Relaxed point defects in Zr4SiC3 (P63/mmc)

Each is one defect in a periodic cell, named by the atoms that it adds and removes. Nearby atoms may have rearranged, and its site needn't be the most stable one. Unless it was free, the lattice is the bulk crystal's, which may come from another functional.

One interstitial S atom (C42SSi14Zr56), relaxed in r2SCAN with the lattice free:
113
Lattice="8.3891 -2.8986 0 1.6701 -8.7182 0 0 0 -24.1554" pbc="T T T"
Zr 8.355 -6.721 -22.852
Zr 6.68 -3.819 -22.853
Zr 1.646 -0.912 -22.852
Zr 6.672 -9.631 -22.846
Zr 1.643 -6.727 -22.847
Zr 4.996 -6.721 -22.848
Zr 3.321 -3.819 -22.849
C 8.349 -10.595 -21.401
C 3.318 -7.695 -21.4
C 6.675 -7.691 -21.401
C 1.644 -4.788 -21.399
C 5 -4.786 -21.397
C 8.356 -4.783 -21.402
C 3.323 -1.881 -21.4
Zr 10.029 -11.564 -20.21
Zr 4.996 -8.66 -20.208
Zr 8.353 -8.66 -20.209
Zr 3.321 -5.757 -20.202
Zr 6.678 -5.753 -20.209
Zr 1.643 -2.852 -20.209
Zr 5.001 -2.849 -20.206
Si 6.679 -9.618 -18.123
Si 1.636 -6.736 -18.123
Si 5.014 -6.729 -18.123
Si 8.349 -6.725 -18.123
Si 3.317 -3.817 -18.123
Si 6.682 -3.807 -18.123
Si 1.646 -0.913 -18.123
Zr 10.029 -11.564 -16.035
Zr 4.996 -8.66 -16.038
Zr 8.353 -8.66 -16.036
Zr 3.321 -5.757 -16.044
Zr 6.678 -5.753 -16.037
Zr 1.643 -2.852 -16.037
Zr 5.001 -2.849 -16.04
C 8.349 -10.595 -14.845
C 3.318 -7.695 -14.845
C 6.675 -7.691 -14.845
C 1.644 -4.788 -14.847
C 5 -4.786 -14.849
C 8.356 -4.783 -14.844
C 3.323 -1.881 -14.846
Zr 6.672 -9.631 -13.4
Zr 1.643 -6.727 -13.399
Zr 4.996 -6.721 -13.398
Zr 8.355 -6.721 -13.394
Zr 3.321 -3.819 -13.397
Zr 6.68 -3.819 -13.393
Zr 1.646 -0.912 -13.394
C 10.027 -11.568 -12.08
C 4.996 -8.662 -12.086
C 8.352 -8.659 -12.088
C 3.32 -5.757 -12.085
C 6.682 -5.75 -12.081
C 1.641 -2.849 -12.078
C 5 -2.847 -12.086
Zr 8.352 -10.599 -10.775
Zr 3.313 -7.696 -10.761
Zr 6.668 -7.688 -10.771
Zr 1.649 -4.784 -10.765
Zr 5.003 -4.785 -10.761
Zr 3.313 -1.878 -10.755
Zr 8.367 -4.787 -10.741
C 1.637 -6.752 -9.358
C 5.019 -6.716 -9.374
C 3.31 -3.799 -9.368
C 6.648 -9.63 -9.346
C 8.368 -6.706 -9.289
C 6.675 -3.833 -9.277
C 1.638 -0.929 -9.264
Zr 8.355 -8.677 -8.177
Zr 3.322 -5.75 -8.178
Zr 9.998 -11.569 -8.094
Zr 4.983 -8.601 -8.111
Zr 6.714 -5.782 -8.107
Zr 4.987 -2.812 -8.149
Zr 1.691 -2.864 -8.036
Si 8.276 -10.49 -6.045
Si 6.755 -7.942 -6.045
Si 3.037 -7.55 -6.045
Si 5.019 -6.258 -6.045
Si 1.597 -5.19 -6.045
S 8.362 -4.838 -6.045
Si 3.668 -4.008 -6.045
Si 3.528 -1.656 -6.045
Zr 1.691 -2.864 -4.054
Zr 9.998 -11.569 -3.996
Zr 4.983 -8.601 -3.979
Zr 6.714 -5.782 -3.983
Zr 8.355 -8.677 -3.913
Zr 3.322 -5.75 -3.912
Zr 4.987 -2.812 -3.941
C 8.368 -6.706 -2.802
C 6.675 -3.833 -2.813
C 1.638 -0.929 -2.827
C 6.648 -9.63 -2.744
C 1.637 -6.752 -2.732
C 5.019 -6.716 -2.717
C 3.31 -3.799 -2.723
Zr 8.352 -10.599 -1.316
Zr 3.313 -7.696 -1.329
Zr 6.668 -7.688 -1.319
Zr 1.649 -4.784 -1.326
Zr 5.003 -4.785 -1.329
Zr 8.367 -4.787 -1.349
Zr 3.313 -1.878 -1.335
C 10.027 -11.568 -0.011
C 4.996 -8.662 -0.005
C 8.352 -8.659 -0.002
C 3.32 -5.757 -0.005
C 6.682 -5.75 -0.009
C 1.641 -2.849 -0.012
C 5 -2.847 -0.004

One interstitial O atom (C42OSi14Zr56), relaxed in r2SCAN with the lattice free:
113
Lattice="-6.6909 -5.8003 0.006 -8.3722 2.91 0.0042 0.0152 0.008 -24.2943" pbc="T T T"
C -11.711 -2.903 -24.255
C -8.366 -2.905 -24.265
C -5.022 -2.905 -24.261
C -10.039 -0.002 -24.266
C -6.697 -0.006 -24.265
C -3.344 -0.009 -24.264
C -8.369 2.896 -24.263
Zr -1.671 -0.976 -22.951
Zr -10.037 -3.871 -22.943
Zr -6.693 -3.875 -22.943
Zr -11.711 -0.966 -22.937
Zr -8.366 -0.971 -22.949
Zr -5.019 -0.976 -22.948
Zr -6.695 1.927 -22.948
C -8.361 -4.841 -21.497
C -13.387 -1.933 -21.491
C -10.039 -1.936 -21.496
C -6.691 -1.94 -21.499
C -3.343 -1.943 -21.499
C -8.367 0.966 -21.497
C -5.018 0.963 -21.497
Zr -11.712 -2.904 -20.297
Zr -8.364 -2.904 -20.301
Zr -5.014 -2.908 -20.303
Zr -10.039 0 -20.3
Zr -6.692 -0.005 -20.305
Zr -3.344 -0.007 -20.304
Zr -8.368 2.902 -20.304
Si -10.035 -3.872 -18.211
Si -6.69 -3.862 -18.214
Si -11.706 -0.974 -18.211
Si -8.362 -0.964 -18.213
Si -5.024 -0.979 -18.215
Si -1.662 -0.97 -18.218
Si -6.702 1.921 -18.216
Zr -11.709 -2.901 -16.124
Zr -8.36 -2.902 -16.123
Zr -5.012 -2.906 -16.127
Zr -10.036 0.002 -16.124
Zr -6.69 -0.003 -16.124
Zr -3.342 -0.004 -16.13
Zr -8.365 2.903 -16.125
C -8.357 -4.838 -14.929
C -13.382 -1.931 -14.929
C -10.035 -1.934 -14.928
C -6.688 -1.937 -14.929
C -3.339 -1.94 -14.936
C -8.362 0.969 -14.931
C -5.015 0.966 -14.935
Zr -10.032 -3.866 -13.479
Zr -6.683 -3.871 -13.479
Zr -11.706 -0.964 -13.482
Zr -8.359 -0.968 -13.478
Zr -5.013 -0.972 -13.483
Zr -1.664 -0.971 -13.483
Zr -6.69 1.934 -13.48
C -11.705 -2.9 -12.167
C -8.357 -2.902 -12.16
C -5.011 -2.901 -12.169
C -10.033 0.003 -12.164
C -6.69 0 -12.162
C -3.337 -0.003 -12.172
C -8.362 2.902 -12.168
Zr -13.377 -1.928 -10.852
Zr -3.335 -1.938 -10.855
Zr -5.009 0.959 -10.854
Zr -8.354 -4.833 -10.84
Zr -10.024 -1.933 -10.838
Zr -6.691 -1.927 -10.839
Zr -8.366 0.963 -10.838
C -10.009 -3.879 -9.398
C -6.693 -3.866 -9.388
C -11.692 -0.96 -9.443
C -8.369 -0.971 -9.355
C -1.649 -0.972 -9.391
C -5.017 -0.944 -9.415
C -6.697 1.929 -9.408
Zr -11.687 -2.931 -8.262
Zr -5.001 -2.872 -8.261
Zr -10.062 -0.021 -8.173
Zr -6.709 0.025 -8.177
Zr -3.344 -0.005 -8.194
Zr -8.367 2.905 -8.233
Zr -8.333 -2.916 -8.142
Si -12.371 -1.368 -6.208
Si -8.286 -4.989 -6.071
Si -10.102 -2.209 -6.062
Si -3.455 -1.904 -6.067
Si -6.481 -1.799 -6.079
Si -5.078 0.919 -6.083
Si -8.663 1.188 -6.076
O -13.395 -1.938 -4.998
Zr -8.385 -2.923 -3.972
Zr -10.099 -0.029 -3.988
Zr -6.72 -0.006 -3.954
Zr -15.031 -2.879 -3.91
Zr -11.741 -2.923 -3.879
Zr -5.029 -2.921 -3.888
Zr -3.357 -0.025 -3.942
C -8.394 -0.981 -2.785
C -1.703 -1.001 -2.75
C -10.025 -3.896 -2.733
C -6.717 -3.875 -2.728
C -11.725 -0.977 -2.695
C -5.048 -0.951 -2.727
C -6.716 1.907 -2.717
Zr -8.381 -4.853 -1.292
Zr -3.355 -1.951 -1.289
Zr -10.05 -1.944 -1.293
Zr -6.713 -1.941 -1.296
Zr -8.395 0.949 -1.304
Zr -5.033 0.948 -1.289
Zr -13.4 -1.941 -1.25
